Relaxed structures: Pbca PdS2(001) on I-42d CuInSe2(103)

4 cells of PdS2(001) on 2 of CuInSe2(103), with [010] along [010]; the film is strained by +4.1% and −4.7% in the plane and +1.1% along its normal. The learned potential PET-MAD placed the film on the substrate, for up to three pairs of terminations. DFT then relaxed up to 6 Å on each side of the interface, with the rest of the substrate held and the rest of the film rigid, and the same atoms of each slab alone.

The interface (28 Cu, 28 In, 48 Pd, 96 S and 56 Se atoms), relaxed in r2SCAN+rVV10:
256
Lattice="5.7861 0 0 0 20.8847 0 0 0 57.6" pbc="T T F"
Se 1.65 6.345 6.529
Se 4.543 16.787 6.529
Se 1.608 2.144 7.352
Se 4.501 12.586 7.352
In 0.486 4.49 7.587
In 3.379 14.932 7.587
Se 4.296 8.426 8.255
Se 1.403 18.868 8.255
In 0.384 0.287 8.581
Cu 2.697 6.506 8.627
In 3.277 10.73 8.581
Cu 5.59 16.948 8.627
Se 4.181 4.542 9.145
Se 1.288 14.984 9.145
Cu 2.765 2.543 9.427
Cu 5.658 12.985 9.427
Se 4.184 0.664 10.136
Se 1.291 11.106 10.136
In 5.771 8.8 10.345
In 2.878 19.242 10.345
Se 1.637 6.852 10.791
Se 4.53 17.294 10.791
In 5.75 4.88 11.197
In 2.857 15.322 11.197
Se 1.446 2.746 11.472
Se 4.339 13.188 11.472
Cu 5.784 0.86 11.948
Cu 2.89 11.302 11.948
Se 4.165 9.291 12.391
Se 1.272 19.734 12.391
Cu 2.893 7.282 12.793
Cu 0 17.724 12.793
Se 4.34 5.418 13.292
Se 1.446 15.86 13.292
In 2.893 3.263 13.598
In 0 13.705 13.598
Se 4.514 1.254 14
Se 1.621 11.696 14
In 0 9.687 14.402
In 2.893 20.129 14.402
Se 1.446 7.532 14.707
Se 4.34 17.974 14.707
Cu 0 5.668 15.206
Cu 2.893 16.11 15.206
Se 1.272 3.658 15.608
Se 4.165 14.1 15.608
Cu 0 1.649 16.011
Cu 2.893 12.091 16.011
Se 4.34 10.227 16.51
Se 1.446 20.669 16.51
In 2.893 8.072 16.815
In 0 18.514 16.815
Se 4.514 6.063 17.217
Se 1.621 16.505 17.217
In 2.893 4.053 17.619
In 0 14.495 17.619
Se 4.34 1.898 17.924
Se 1.446 12.341 17.924
Cu 2.893 0.034 18.424
Cu 0 10.477 18.424
Se 1.272 8.467 18.826
Se 4.165 18.909 18.826
Cu 0 6.458 19.228
Cu 2.893 16.9 19.228
Se 1.446 4.593 19.727
Se 4.34 15.036 19.727
In 0 2.439 20.032
In 2.893 12.881 20.032
Se 1.621 0.429 20.434
Se 4.514 10.872 20.434
In 2.893 8.862 20.837
In 0 19.305 20.837
Se 4.34 6.707 21.142
Se 1.446 17.15 21.142
Cu 2.893 4.843 21.641
Cu 0 15.286 21.641
Se 4.165 2.834 22.043
Se 1.272 13.276 22.043
Cu 2.893 0.824 22.445
Cu 0 11.267 22.445
Se 1.446 9.402 22.945
Se 4.34 19.845 22.945
In 0 7.248 23.25
In 2.893 17.69 23.25
Se 1.641 5.261 23.683
Se 4.523 15.684 23.661
In 5.766 3.268 24.052
In 2.892 13.676 24.061
Se 1.388 1.081 24.26
Se 4.346 11.514 24.348
Cu 0.114 20.007 24.771
Cu 2.936 9.634 24.86
Se 4.173 7.591 25.32
Se 1.263 17.997 25.315
Cu 5.588 16.048 25.8
Cu 2.688 5.649 25.851
Se 4.311 3.8 26.138
Se 1.45 14.247 26.149
In 2.824 1.642 26.351
In 5.764 12.077 26.487
Se 4.38 20.43 26.605
Se 1.581 9.988 26.853
In 0.366 7.669 27.013
In 3.024 18.281 27.239
Cu 0.436 3.848 27.537
Cu 3.385 14.492 27.486
Se 4.588 16.444 27.912
Se 1.659 5.773 27.993
Cu 5.591 0.318 28.374
Se 1.435 1.918 28.436
Cu 2.915 10.974 28.41
Se 4.422 12.663 28.553
S 2.309 18.854 30.181
S 2.401 8.343 30.416
S 5.21 20.489 30.379
S 5.286 9.972 30.455
S 5.215 15.094 30.879
Pd 0.085 18.33 30.88
S 5.252 4.681 30.978
S 2.294 13.584 30.961
Pd 2.978 0.036 31.064
S 2.368 3.193 31.102
Pd 0.159 7.878 31.136
Pd 3.021 10.438 31.145
Pd 2.974 15.725 31.382
Pd 0.113 2.583 31.643
Pd 3.044 5.287 31.63
Pd 0.088 13.027 31.596
S 3.633 17.91 31.551
S 3.71 7.482 31.835
S 0.765 0.376 31.869
S 0.787 10.837 31.879
S 0.748 16.363 31.89
S 0.793 5.873 32.081
S 3.627 12.45 32.119
S 3.672 1.956 32.152
S 0.81 3.104 34.515
S 3.705 4.714 34.513
S 0.814 8.332 34.515
S 3.704 9.925 34.512
S 0.806 13.55 34.506
S 3.701 15.163 34.496
S 0.812 18.77 34.506
S 3.705 20.361 34.513
Pd 3.049 2.605 35.147
Pd 0.154 5.212 35.147
Pd 3.047 13.05 35.14
Pd 0.151 15.654 35.148
Pd 3.049 7.826 35.161
Pd 0.156 10.433 35.158
Pd 3.046 18.271 35.171
Pd 0.155 20.871 35.162
S 2.388 0.503 35.792
S 5.284 2.092 35.797
S 2.388 5.724 35.792
S 5.284 7.313 35.797
S 2.388 10.945 35.792
S 5.284 12.535 35.797
S 2.388 16.166 35.792
S 5.284 17.756 35.797
S 2.381 3.116 38.338
S 5.283 4.703 38.336
S 2.381 8.337 38.338
S 5.283 9.925 38.336
S 2.381 13.558 38.338
S 5.283 15.146 38.336
S 2.381 18.779 38.338
S 5.283 20.367 38.336
Pd 0.148 2.603 38.974
Pd 3.042 5.212 38.973
Pd 0.148 7.824 38.974
Pd 3.042 10.433 38.973
Pd 0.148 13.045 38.974
Pd 3.042 15.655 38.973
Pd 0.148 18.266 38.974
Pd 3.042 20.876 38.973
S 0.803 0.502 39.609
S 3.696 2.091 39.607
S 0.803 5.723 39.609
S 3.696 7.312 39.607
S 0.803 10.945 39.609
S 3.696 12.533 39.607
S 0.803 16.166 39.609
S 3.696 17.754 39.607
S 0.803 3.114 42.151
S 3.704 4.698 42.155
S 0.803 8.335 42.151
S 3.704 9.92 42.155
S 0.803 13.556 42.151
S 3.704 15.141 42.155
S 0.803 18.777 42.151
S 3.704 20.362 42.155
Pd 3.043 2.603 42.792
Pd 0.152 5.215 42.787
Pd 3.043 7.824 42.792
Pd 0.152 10.436 42.787
Pd 3.043 13.045 42.792
Pd 0.152 15.657 42.787
Pd 3.043 18.266 42.792
Pd 0.152 20.878 42.787
S 2.388 0.503 43.42
S 5.284 2.092 43.425
S 2.388 5.724 43.42
S 5.284 7.313 43.425
S 2.388 10.945 43.42
S 5.284 12.535 43.425
S 2.388 16.166 43.42
S 5.284 17.756 43.425
S 2.381 3.116 45.966
S 5.283 4.703 45.965
S 2.381 8.337 45.966
S 5.283 9.925 45.965
S 2.381 13.558 45.966
S 5.283 15.146 45.965
S 2.381 18.779 45.966
S 5.283 20.367 45.965
Pd 0.148 2.603 46.602
Pd 3.042 5.212 46.601
Pd 0.148 7.824 46.602
Pd 3.042 10.433 46.601
Pd 0.148 13.045 46.602
Pd 3.042 15.655 46.601
Pd 0.148 18.266 46.602
Pd 3.042 20.876 46.601
S 0.807 0.503 47.231
S 3.696 2.093 47.23
S 0.807 5.724 47.231
S 3.696 7.314 47.23
S 0.807 10.946 47.231
S 3.696 12.535 47.23
S 0.807 16.167 47.231
S 3.696 17.757 47.23
S 0.813 3.112 49.795
S 3.707 4.7 49.798
S 0.813 8.334 49.795
S 3.707 9.921 49.798
S 0.813 13.555 49.795
S 3.707 15.142 49.798
S 0.813 18.776 49.795
S 3.707 20.363 49.798
Pd 3.052 2.592 50.409
Pd 0.159 5.219 50.405
Pd 3.052 7.814 50.409
Pd 0.159 10.44 50.405
Pd 3.052 13.035 50.409
Pd 0.159 15.661 50.405
Pd 3.052 18.256 50.409
Pd 0.159 20.883 50.405
S 2.393 0.497 51.073
S 5.287 2.093 51.074
S 2.393 5.718 51.073
S 5.287 7.314 51.074
S 2.393 10.94 51.073
S 5.287 12.535 51.074
S 2.393 16.161 51.073
S 5.287 17.756 51.074

The strained slab of Pbca PdS2(001) alone (48 Pd and 96 S atoms), relaxed in r2SCAN+rVV10:
144
Lattice="5.7861 0 0 0 20.8847 0 0 0 33.6" pbc="T T F"
S 2.391 3.088 6.598
S 5.285 4.684 6.598
S 2.392 8.308 6.599
S 5.286 9.905 6.599
S 2.391 13.53 6.599
S 5.285 15.126 6.599
S 2.392 18.752 6.601
S 5.284 20.348 6.601
Pd 0.162 2.592 7.279
Pd 3.055 5.18 7.278
Pd 0.163 7.812 7.28
Pd 3.056 10.4 7.279
Pd 0.162 13.033 7.279
Pd 3.056 15.623 7.279
Pd 0.162 18.255 7.282
Pd 3.055 20.845 7.281
S 0.816 0.476 7.891
S 3.709 2.077 7.889
S 0.817 5.695 7.889
S 3.711 7.297 7.889
S 0.818 10.917 7.889
S 3.71 12.518 7.888
S 0.817 16.138 7.889
S 3.71 17.739 7.89
S 0.802 3.085 10.434
S 3.695 4.683 10.433
S 0.802 8.306 10.434
S 3.695 9.905 10.433
S 0.802 13.527 10.434
S 3.695 15.126 10.433
S 0.802 18.748 10.434
S 3.695 20.347 10.433
Pd 3.039 2.58 11.074
Pd 0.145 5.189 11.072
Pd 3.039 7.801 11.074
Pd 0.145 10.41 11.072
Pd 3.039 13.023 11.074
Pd 0.145 15.632 11.072
Pd 3.039 18.244 11.074
Pd 0.145 20.853 11.072
S 2.38 0.479 11.713
S 5.276 2.069 11.718
S 2.38 5.701 11.713
S 5.276 7.29 11.718
S 2.38 10.922 11.713
S 5.276 12.511 11.718
S 2.38 16.143 11.713
S 5.276 17.732 11.718
S 2.373 3.092 14.259
S 5.274 4.68 14.257
S 2.373 8.313 14.259
S 5.274 9.901 14.257
S 2.373 13.535 14.259
S 5.274 15.122 14.257
S 2.373 18.756 14.259
S 5.274 20.343 14.257
Pd 0.139 2.579 14.895
Pd 3.033 5.189 14.893
Pd 0.139 7.8 14.895
Pd 3.033 10.41 14.893
Pd 0.139 13.021 14.895
Pd 3.033 15.631 14.893
Pd 0.139 18.243 14.895
Pd 3.033 20.852 14.893
S 0.794 0.479 15.53
S 3.688 2.067 15.528
S 0.794 5.7 15.53
S 3.688 7.288 15.528
S 0.794 10.921 15.53
S 3.688 12.51 15.528
S 0.794 16.142 15.53
S 3.688 17.731 15.528
S 0.795 3.09 18.072
S 3.695 4.675 18.076
S 0.795 8.311 18.072
S 3.695 9.896 18.076
S 0.795 13.533 18.072
S 3.695 15.117 18.076
S 0.795 18.754 18.072
S 3.695 20.338 18.076
Pd 3.035 2.579 18.713
Pd 0.143 5.191 18.708
Pd 3.035 7.8 18.713
Pd 0.143 10.412 18.708
Pd 3.035 13.021 18.713
Pd 0.143 15.633 18.708
Pd 3.035 18.242 18.713
Pd 0.143 20.855 18.708
S 2.38 0.479 19.341
S 5.276 2.069 19.346
S 2.38 5.701 19.341
S 5.276 7.29 19.346
S 2.38 10.922 19.341
S 5.276 12.511 19.346
S 2.38 16.143 19.341
S 5.276 17.732 19.346
S 2.373 3.092 21.887
S 5.274 4.68 21.885
S 2.373 8.313 21.887
S 5.274 9.901 21.885
S 2.373 13.535 21.887
S 5.274 15.122 21.885
S 2.373 18.756 21.887
S 5.274 20.343 21.885
Pd 0.139 2.579 22.523
Pd 3.033 5.189 22.522
Pd 0.139 7.8 22.523
Pd 3.033 10.41 22.522
Pd 0.139 13.021 22.523
Pd 3.033 15.631 22.522
Pd 0.139 18.243 22.523
Pd 3.033 20.852 22.522
S 0.798 0.48 23.152
S 3.688 2.07 23.151
S 0.798 5.701 23.152
S 3.688 7.291 23.151
S 0.798 10.922 23.152
S 3.688 12.512 23.151
S 0.798 16.143 23.152
S 3.688 17.733 23.151
S 0.804 3.089 25.716
S 3.698 4.676 25.719
S 0.804 8.31 25.716
S 3.698 9.897 25.719
S 0.804 13.531 25.716
S 3.698 15.118 25.719
S 0.804 18.753 25.716
S 3.698 20.34 25.719
Pd 3.043 2.569 26.33
Pd 0.15 5.196 26.326
Pd 3.043 7.79 26.33
Pd 0.15 10.417 26.326
Pd 3.043 13.011 26.33
Pd 0.15 15.638 26.326
Pd 3.043 18.232 26.33
Pd 0.15 20.859 26.326
S 2.384 0.474 26.994
S 5.278 2.069 26.995
S 2.384 5.695 26.994
S 5.278 7.29 26.995
S 2.384 10.916 26.994
S 5.278 12.511 26.995
S 2.384 16.137 26.994
S 5.278 17.733 26.995

The interface (28 Cu, 28 In, 48 Pd, 96 S and 56 Se atoms), relaxed in r2SCAN+rVV10:
256
Lattice="5.7861 0 0 0 20.8847 0 0 0 57.6" pbc="T T F"
Se 4.511 4.413 6.616
Se 1.618 14.855 6.616
Se 4.524 0.731 7.412
Se 1.631 11.174 7.412
Cu 2.993 5.796 7.481
Cu 0.1 16.239 7.481
Cu 3.322 2.751 7.827
Cu 0.429 13.194 7.827
In 0.45 9.316 8.556
In 3.343 19.758 8.556
Se 1.503 6.925 8.732
Se 4.396 17.367 8.732
In 5.68 4.821 8.854
In 2.787 15.263 8.854
Se 1.427 2.701 9.259
Se 4.32 13.143 9.259
Cu 5.545 0.83 9.565
Cu 2.652 11.273 9.565
Se 4.167 9.345 10.124
Se 1.274 19.787 10.124
Cu 2.996 7.281 10.615
Cu 0.103 17.723 10.615
Se 4.365 5.368 11.068
Se 1.472 15.81 11.068
In 2.863 3.25 11.352
In 5.756 13.693 11.352
Se 4.518 1.246 11.738
Se 1.625 11.688 11.738
In 0 9.687 12.174
In 2.893 20.129 12.174
Se 1.446 7.532 12.479
Se 4.34 17.974 12.479
Cu 0 5.668 12.978
Cu 2.893 16.11 12.978
Se 1.272 3.658 13.381
Se 4.165 14.1 13.381
Cu 0 1.649 13.783
Cu 2.893 12.091 13.783
Se 4.34 10.227 14.282
Se 1.446 20.669 14.282
In 2.893 8.072 14.587
In 0 18.514 14.587
Se 4.514 6.063 14.989
Se 1.621 16.505 14.989
In 2.893 4.053 15.391
In 0 14.495 15.391
Se 4.34 1.898 15.696
Se 1.446 12.341 15.696
Cu 2.893 0.034 16.196
Cu 0 10.477 16.196
Se 1.272 8.467 16.598
Se 4.165 18.909 16.598
Cu 0 6.458 17
Cu 2.893 16.9 17
Se 1.446 4.593 17.5
Se 4.34 15.036 17.5
In 0 2.439 17.805
In 2.893 12.881 17.805
Se 1.621 0.429 18.207
Se 4.514 10.872 18.207
In 2.893 8.862 18.609
In 0 19.305 18.609
Se 4.34 6.707 18.914
Se 1.446 17.15 18.914
Cu 2.893 4.843 19.413
Cu 0 15.286 19.413
Se 4.165 2.834 19.815
Se 1.272 13.276 19.815
Cu 2.893 0.824 20.218
Cu 0 11.267 20.218
Se 1.446 9.402 20.717
Se 4.34 19.845 20.717
In 0 7.248 21.022
In 2.893 17.69 21.022
Se 1.621 5.238 21.424
Se 4.514 15.681 21.424
In 0 3.229 21.826
In 2.893 13.671 21.826
Se 1.446 1.074 22.131
Se 4.34 11.517 22.131
Cu 2.893 9.652 22.631
Cu 0 20.095 22.631
Se 4.165 7.643 23.033
Se 1.272 18.085 23.033
Cu 2.855 5.655 23.465
Cu 5.749 16.105 23.465
Se 4.282 3.752 23.914
Se 1.425 14.214 23.916
In 5.784 12.05 24.226
In 2.834 1.589 24.271
Se 1.678 10.072 24.627
Se 4.473 20.469 24.568
In 0.013 8.134 25.052
In 2.829 18.511 25.107
Se 1.314 5.832 25.318
Se 4.246 16.291 25.344
Cu 5.604 3.992 25.912
Cu 2.835 14.392 25.858
Se 1.153 1.999 26.248
Se 4.193 12.423 26.273
Cu 5.707 20.842 26.643
Cu 3.018 10.331 26.689
In 3.226 6.257 26.971
Se 1.367 18.982 27.195
Se 4.462 8.478 27.256
In 0.089 16.759 27.307
In 0.463 12.586 27.896
Se 1.709 14.857 27.909
In 3.055 2.131 28.036
Se 4.497 4.284 28.008
Se 4.029 20.742 28.276
Se 1.532 10.446 28.496
S 5.11 16.917 30.125
S 2.281 18.568 30.355
S 5.153 6.42 30.515
S 2.233 7.987 30.578
S 2.211 13.106 30.739
S 2.239 2.584 30.752
S 5.053 11.584 30.849
Pd 2.881 16.376 30.787
S 5.2 1.052 30.902
Pd 2.912 5.868 31.145
Pd 0.027 18.922 31.079
Pd 5.752 13.735 31.23
Pd 0.029 3.206 31.35
Pd 5.773 8.47 31.29
S 0.65 15.917 31.441
Pd 2.93 0.528 31.528
Pd 2.849 11.062 31.502
S 3.585 3.782 31.839
S 0.685 5.381 31.779
S 3.535 14.383 31.759
S 3.534 8.898 31.948
S 3.574 19.228 31.887
S 0.598 10.541 32.085
S 0.715 20.85 32.146
S 3.454 1.104 34.44
S 0.561 2.709 34.434
S 3.454 6.317 34.433
S 0.561 7.915 34.441
S 3.451 11.549 34.438
S 0.558 13.159 34.422
S 3.451 16.761 34.431
S 0.56 18.349 34.443
Pd 5.69 0.598 35.07
Pd 2.795 3.204 35.083
Pd 5.688 5.817 35.085
Pd 2.798 8.425 35.073
Pd 5.691 11.042 35.064
Pd 2.793 13.648 35.08
Pd 5.685 16.263 35.101
Pd 2.795 18.864 35.083
S 2.141 0.085 35.722
S 5.031 3.717 35.718
S 2.141 5.306 35.722
S 5.031 8.938 35.718
S 2.141 10.527 35.722
S 5.031 14.159 35.718
S 2.141 15.748 35.722
S 5.031 19.38 35.718
S 5.024 1.109 38.263
S 2.139 2.696 38.262
S 5.024 6.33 38.263
S 2.139 7.917 38.262
S 5.024 11.551 38.263
S 2.139 13.139 38.262
S 5.024 16.772 38.263
S 2.139 18.36 38.262
Pd 2.79 0.595 38.899
Pd 5.684 3.205 38.898
Pd 2.79 5.817 38.899
Pd 5.684 8.426 38.898
Pd 2.79 11.038 38.899
Pd 5.684 13.647 38.898
Pd 2.79 16.259 38.899
Pd 5.684 18.868 38.898
S 0.553 0.084 39.532
S 3.446 3.716 39.535
S 0.553 5.305 39.532
S 3.446 8.937 39.535
S 0.553 10.526 39.532
S 3.446 14.159 39.535
S 0.553 15.747 39.532
S 3.446 19.38 39.535
S 3.446 1.106 42.077
S 0.56 2.691 42.081
S 3.446 6.328 42.077
S 0.56 7.912 42.081
S 3.446 11.549 42.077
S 0.56 13.134 42.081
S 3.446 16.77 42.077
S 0.56 18.355 42.081
Pd 5.686 0.595 42.718
Pd 2.794 3.207 42.712
Pd 5.686 5.816 42.718
Pd 2.794 8.428 42.712
Pd 5.686 11.038 42.718
Pd 2.794 13.65 42.712
Pd 5.686 16.259 42.718
Pd 2.794 18.871 42.712
S 5.031 3.717 43.346
S 5.031 8.938 43.346
S 5.031 14.159 43.346
S 5.031 19.38 43.346
S 2.141 0.085 43.351
S 2.141 5.306 43.351
S 2.141 10.527 43.351
S 2.141 15.748 43.351
S 5.024 1.109 45.892
S 2.139 2.696 45.89
S 5.024 6.33 45.892
S 2.139 7.917 45.89
S 5.024 11.551 45.892
S 2.139 13.139 45.89
S 5.024 16.772 45.892
S 2.139 18.36 45.89
Pd 2.79 0.595 46.527
Pd 5.684 3.205 46.526
Pd 2.79 5.817 46.527
Pd 5.684 8.426 46.526
Pd 2.79 11.038 46.527
Pd 5.684 13.647 46.526
Pd 2.79 16.259 46.527
Pd 5.684 18.868 46.526
S 0.553 0.086 47.156
S 3.449 3.717 47.156
S 0.553 5.307 47.156
S 3.449 8.938 47.156
S 0.553 10.528 47.156
S 3.449 14.16 47.156
S 0.553 15.749 47.156
S 3.449 19.381 47.156
S 3.455 1.105 49.721
S 0.564 2.692 49.724
S 3.455 6.327 49.721
S 0.564 7.914 49.724
S 3.455 11.548 49.721
S 0.564 13.135 49.724
S 3.455 16.769 49.721
S 0.564 18.356 49.724
Pd 5.694 0.585 50.334
Pd 2.801 3.212 50.331
Pd 5.694 5.806 50.334
Pd 2.801 8.433 50.331
Pd 5.694 11.028 50.334
Pd 2.801 13.654 50.331
Pd 5.694 16.249 50.334
Pd 2.801 18.875 50.331
S 2.143 0.085 51
S 5.035 3.711 50.998
S 2.143 5.307 51
S 5.035 8.932 50.998
S 2.143 10.528 51
S 5.035 14.154 50.998
S 2.143 15.749 51
S 5.035 19.375 50.998
